Relaxed point defects in InBiSn6Te8 (R3m)

Each is one defect in a periodic cell, named by the atoms that it adds and removes. Nearby atoms may have rearranged, and its site needn't be the most stable one. Unless it was free, the lattice is the bulk crystal's, which may come from another functional.

One interstitial H atom (Bi3HIn3Sn18Te24), relaxed in r2SCAN with the lattice free:
49
Lattice="0.026 7.7602 -0.3076 -6.6956 3.8582 -0.1258 -0.1408 -3.7924 30.979" pbc="T T T"
Te -6.616 9.81 1.448
Te -4.389 5.953 1.589
Te -2.157 2.072 1.736
Bi -2.172 7.329 3.424
Bi -6.601 7.309 3.458
Bi -4.407 3.465 3.577
Te -4.375 8.693 5.146
Te -6.621 4.792 5.31
Te -2.162 4.809 5.301
H -4.333 6.17 7.488
Sn -2.748 7.335 7.724
Sn -4.546 4.233 7.847
Sn -0.057 3.734 8.169
Te -4.537 8.912 9.541
Te -2.251 5.065 9.738
Te -0.037 1.259 9.823
Sn -4.626 6.511 11.618
Sn -2.354 2.59 11.914
Sn -0.107 -1.245 12.055
Te -4.528 3.929 13.521
Te -0.075 3.97 13.47
Te -2.295 0.077 13.664
Sn -2.341 5.354 15.527
Sn -4.574 1.478 15.671
Sn -0.117 1.459 15.656
Te -4.527 6.692 17.159
Te -2.305 2.817 17.291
Te -0.083 -1.055 17.436
Sn -4.562 4.208 19.333
Sn -0.088 4.215 19.326
Sn -2.344 0.327 19.48
Te -2.302 5.565 20.939
Te -6.766 5.553 20.958
Te -4.548 1.673 21.104
Sn -4.543 6.943 23.004
Sn -6.788 3.056 23.171
Sn -2.317 3.069 23.152
Te -6.757 8.295 24.605
Te -4.536 4.419 24.752
Te -2.317 0.548 24.896
Sn -6.769 5.794 26.831
Sn -4.543 1.93 26.977
Sn -2.317 -1.949 27.12
Te -6.771 3.277 28.578
Te -2.3 3.291 28.559
Te -4.547 -0.595 28.711
In -4.515 4.683 30.556
In -6.779 0.765 30.722
In -2.283 0.781 30.7
